Relaxed structures from a DFT study of NH adsorbed on Si-terminated hexagonal MoSi2(10-11)

They can include metastable forms and reference structures, such as a clean host or a free molecule. Learned potentials proposed many of the starting structures, and made any amorphous part.

A slab (HMo18NSi42), relaxed in rev-vdW-DF2 with the first 27 atoms held:
62
Lattice="10.3614 0 0 -1.1248 10.3002 0 0 0 22.5" pbc="T T F"
Si 4.466 0.665 6
Si 9.451 2.389 6.018
Si 7.545 4.098 6
Si 2.169 5.822 6.018
Si 0.262 7.532 6
Si 5.248 9.255 6.018
Si 1.502 1.751 6.596
Si 4.58 5.184 6.596
Si 7.659 8.617 6.596
Si 7.383 1.099 7.139
Mo 5.476 2.832 7.148
Si 0.1 4.532 7.139
Mo 8.555 6.265 7.148
Si 3.179 7.965 7.139
Mo 1.273 9.699 7.148
Mo 9.818 0.487 7.717
Mo 2.536 3.92 7.717
Mo 5.614 7.354 7.717
Si 3.408 1.566 8.296
Mo 8.417 3.292 8.287
Si 6.487 4.999 8.296
Mo 1.134 6.726 8.287
Si -0.796 8.433 8.296
Mo 4.213 10.159 8.287
Si 0.491 2.657 8.839
Si 3.57 6.09 8.839
Si 6.649 9.524 8.839
Si 1.384 0.378 9.351
Si 6.368 2.114 9.421
Si 4.465 3.811 9.38
Si 9.448 5.528 9.432
Si 7.551 7.237 9.366
Si 2.15 8.963 9.421
Si 8.775 1.488 10.083
Si 1.497 4.909 10.103
Si 4.569 8.337 10.056
Si 4.27 0.826 10.549
Mo 2.354 2.541 10.5
Mo 5.417 5.993 10.485
Mo 8.503 9.425 10.479
Si 7.37 4.28 10.591
Si 0.067 7.704 10.57
Mo 6.707 0.209 11.148
Mo 9.803 3.631 11.208
Mo 2.499 7.078 11.195
Mo 5.281 3.059 11.604
Mo 8.329 6.501 11.604
Mo 1.003 9.876 11.579
Si 0.3 1.265 11.824
Si 3.381 4.715 11.865
Si 6.446 8.152 11.854
Si 7.672 2.404 12.226
Si 0.375 5.899 12.243
Si 3.43 9.342 12.277
Si 8.74 0.009 12.82
Si 1.544 3.386 12.85
Si 6.308 5.176 12.827
Si 9.333 8.6 12.842
Si 3.447 1.899 12.948
Si 4.576 6.899 12.86
N 3.452 0.104 13.321
H 1.961 10.079 14.22

A slab (HMo18NSi42), relaxed in rev-vdW-DF2 with the first 27 atoms held:
62
Lattice="10.3614 0 0 -1.1248 10.3002 0 0 0 22.5" pbc="T T F"
Si 4.466 0.665 6
Si 9.451 2.389 6.018
Si 7.545 4.098 6
Si 2.169 5.822 6.018
Si 0.262 7.532 6
Si 5.248 9.255 6.018
Si 1.502 1.751 6.596
Si 4.58 5.184 6.596
Si 7.659 8.617 6.596
Si 7.383 1.099 7.139
Mo 5.476 2.832 7.148
Si 0.1 4.532 7.139
Mo 8.555 6.265 7.148
Si 3.179 7.965 7.139
Mo 1.273 9.699 7.148
Mo 9.818 0.487 7.717
Mo 2.536 3.92 7.717
Mo 5.614 7.354 7.717
Si 3.408 1.566 8.296
Mo 8.417 3.292 8.287
Si 6.487 4.999 8.296
Mo 1.134 6.726 8.287
Si -0.796 8.433 8.296
Mo 4.213 10.159 8.287
Si 0.491 2.657 8.839
Si 3.57 6.09 8.839
Si 6.649 9.524 8.839
Si 1.39 0.368 9.374
Si 6.359 2.111 9.423
Si 4.466 3.807 9.375
Si 9.437 5.534 9.431
Si 7.549 7.243 9.377
Si 2.163 8.972 9.428
Si 8.752 1.487 10.075
Si 1.483 4.914 10.089
Si 4.563 8.34 10.072
Mo 2.345 2.558 10.472
Mo 5.418 5.985 10.473
Mo 8.498 9.421 10.529
Si 4.27 0.838 10.583
Si 7.357 4.273 10.595
Si 0.077 7.7 10.56
Mo 6.675 0.201 11.153
Mo 9.793 3.621 11.198
Mo 2.507 7.051 11.165
Mo 5.268 3.052 11.613
Mo 8.342 6.479 11.617
Mo 1.06 9.912 11.618
Si 0.354 1.292 11.773
Si 3.402 4.709 11.83
Si 6.436 8.114 11.802
Si 0.375 5.873 12.24
Si 3.454 9.272 12.226
Si 7.649 2.403 12.271
Si 8.677 0.125 12.742
Si 3.242 1.727 12.825
Si 1.51 3.444 12.828
Si 6.294 5.175 12.825
Si 4.573 6.883 12.832
Si -0.918 8.59 12.87
N 8.291 9.462 13.958
H 8.311 9.534 14.972

A slab (HMo18NSi42), relaxed in rev-vdW-DF2 with the first 27 atoms held:
62
Lattice="10.3614 0 0 -1.1248 10.3002 0 0 0 22.5" pbc="T T F"
Si 4.466 0.665 6
Si 9.451 2.389 6.018
Si 7.545 4.098 6
Si 2.169 5.822 6.018
Si 0.262 7.532 6
Si 5.248 9.255 6.018
Si 1.502 1.751 6.596
Si 4.58 5.184 6.596
Si 7.659 8.617 6.596
Si 7.383 1.099 7.139
Mo 5.476 2.832 7.148
Si 0.1 4.532 7.139
Mo 8.555 6.265 7.148
Si 3.179 7.965 7.139
Mo 1.273 9.699 7.148
Mo 9.818 0.487 7.717
Mo 2.536 3.92 7.717
Mo 5.614 7.354 7.717
Si 3.408 1.566 8.296
Mo 8.417 3.292 8.287
Si 6.487 4.999 8.296
Mo 1.134 6.726 8.287
Si -0.796 8.433 8.296
Mo 4.213 10.159 8.287
Si 0.491 2.657 8.839
Si 3.57 6.09 8.839
Si 6.649 9.524 8.839
Si 1.387 0.37 9.368
Si 6.367 2.104 9.414
Si 4.472 3.805 9.373
Si 9.452 5.536 9.431
Si 7.555 7.222 9.399
Si 2.152 8.97 9.42
Si 8.774 1.468 10.075
Si 1.484 4.908 10.061
Si 4.546 8.343 10.059
Mo 2.341 2.556 10.484
Mo 5.454 5.987 10.498
Mo 8.483 9.401 10.493
Si 4.266 0.827 10.572
Si 7.352 4.252 10.568
Si 0.076 7.693 10.597
Mo 6.696 0.219 11.172
Mo 9.795 3.594 11.167
Mo 2.513 7.053 11.153
Mo 5.242 3.04 11.621
Mo 1.059 9.921 11.604
Mo 8.383 6.484 11.723
Si 0.323 1.261 11.836
Si 3.32 4.689 11.824
Si 6.418 8.186 11.756
Si 7.666 2.406 12.225
Si 0.429 5.815 12.24
Si 3.441 9.292 12.25
Si 3.214 1.72 12.825
Si 4.505 6.952 12.835
Si -0.915 8.659 12.828
Si 7.61 10.284 12.846
Si 1.475 3.429 12.86
Si 5.921 5.042 12.91
N 7.493 5.623 13.349
H 7.99 5.29 14.178

A slab (HMo18NSi42), relaxed in rev-vdW-DF2 with the first 27 atoms held:
62
Lattice="10.3614 0 0 -1.1248 10.3002 0 0 0 22.5" pbc="T T F"
Si 4.466 0.665 6
Si 9.451 2.389 6.018
Si 7.545 4.098 6
Si 2.169 5.822 6.018
Si 0.262 7.532 6
Si 5.248 9.255 6.018
Si 1.502 1.751 6.596
Si 4.58 5.184 6.596
Si 7.659 8.617 6.596
Si 7.383 1.099 7.139
Mo 5.476 2.832 7.148
Si 0.1 4.532 7.139
Mo 8.555 6.265 7.148
Si 3.179 7.965 7.139
Mo 1.273 9.699 7.148
Mo 9.818 0.487 7.717
Mo 2.536 3.92 7.717
Mo 5.614 7.354 7.717
Si 3.408 1.566 8.296
Mo 8.417 3.292 8.287
Si 6.487 4.999 8.296
Mo 1.134 6.726 8.287
Si -0.796 8.433 8.296
Mo 4.213 10.159 8.287
Si 0.491 2.657 8.839
Si 3.57 6.09 8.839
Si 6.649 9.524 8.839
Si 1.389 0.38 9.367
Si 6.339 2.093 9.427
Si 4.466 3.803 9.376
Si 9.448 5.529 9.417
Si 7.553 7.233 9.358
Si 2.16 8.993 9.448
Si 8.771 1.487 10.069
Si 1.499 4.927 10.092
Si 4.54 8.34 10.075
Mo 2.34 2.563 10.473
Mo 5.421 5.988 10.489
Mo 8.508 9.426 10.473
Si 7.348 4.265 10.566
Si 0.032 7.689 10.566
Si 4.26 0.792 10.664
Mo 6.723 0.182 11.192
Mo 9.782 3.629 11.163
Mo 2.47 7.127 11.255
Mo 5.252 3.05 11.617
Mo 8.339 6.47 11.612
Si 6.531 8.145 11.726
Mo 1.027 9.934 11.657
Si 0.284 1.274 11.828
Si 3.388 4.718 11.85
Si 7.673 2.421 12.215
Si 0.351 5.814 12.232
Si 4.045 9.003 12.516
Si 8.78 0.023 12.844
Si 3.179 1.755 12.818
Si 1.463 3.464 12.821
Si 6.38 5.105 12.839
Si 9.307 8.6 12.834
N 2.328 8.745 12.832
Si 4.615 6.704 12.891
H 2.028 8.437 13.759

A slab (HMo18NSi42), relaxed in rev-vdW-DF2 with the first 27 atoms held:
62
Lattice="10.3614 0 0 -1.1248 10.3002 0 0 0 22.5" pbc="T T F"
Si 4.466 0.665 6
Si 9.451 2.389 6.018
Si 7.545 4.098 6
Si 2.169 5.822 6.018
Si 0.262 7.532 6
Si 5.248 9.255 6.018
Si 1.502 1.751 6.596
Si 4.58 5.184 6.596
Si 7.659 8.617 6.596
Si 7.383 1.099 7.139
Mo 5.476 2.832 7.148
Si 0.1 4.532 7.139
Mo 8.555 6.265 7.148
Si 3.179 7.965 7.139
Mo 1.273 9.699 7.148
Mo 9.818 0.487 7.717
Mo 2.536 3.92 7.717
Mo 5.614 7.354 7.717
Si 3.408 1.566 8.296
Mo 8.417 3.292 8.287
Si 6.487 4.999 8.296
Mo 1.134 6.726 8.287
Si -0.796 8.433 8.296
Mo 4.213 10.159 8.287
Si 0.491 2.657 8.839
Si 3.57 6.09 8.839
Si 6.649 9.524 8.839
Si 1.398 0.354 9.377
Si 6.365 2.125 9.411
Si 4.467 3.805 9.371
Si 9.431 5.547 9.441
Si 7.55 7.245 9.376
Si 2.158 8.961 9.438
Si 8.776 1.488 10.067
Si 1.467 4.899 10.055
Si 4.571 8.341 10.093
Mo 2.343 2.538 10.47
Mo 5.41 5.996 10.49
Mo 8.531 9.444 10.46
Si 4.28 0.819 10.621
Si 7.349 4.289 10.597
Si 0.069 7.712 10.6
Mo 6.735 0.248 11.091
Mo 9.783 3.625 11.169
Mo 2.499 7.006 11.183
Mo 5.269 3.048 11.61
Mo 8.282 6.53 11.647
Mo 1.08 9.916 11.63
Si 0.348 1.278 11.801
Si 3.318 4.611 11.765
Si 6.396 8.189 11.896
Si 7.675 2.41 12.216
Si 0.347 5.841 12.226
Si 3.502 9.135 12.23
Si 8.769 0.045 12.77
Si 3.224 1.726 12.829
Si 6.254 5.173 12.846
Si 9.399 8.628 12.828
Si 1.472 3.422 12.851
Si 4.353 6.627 12.927
N 4.968 8.341 13.224
H 5.258 8.697 14.142
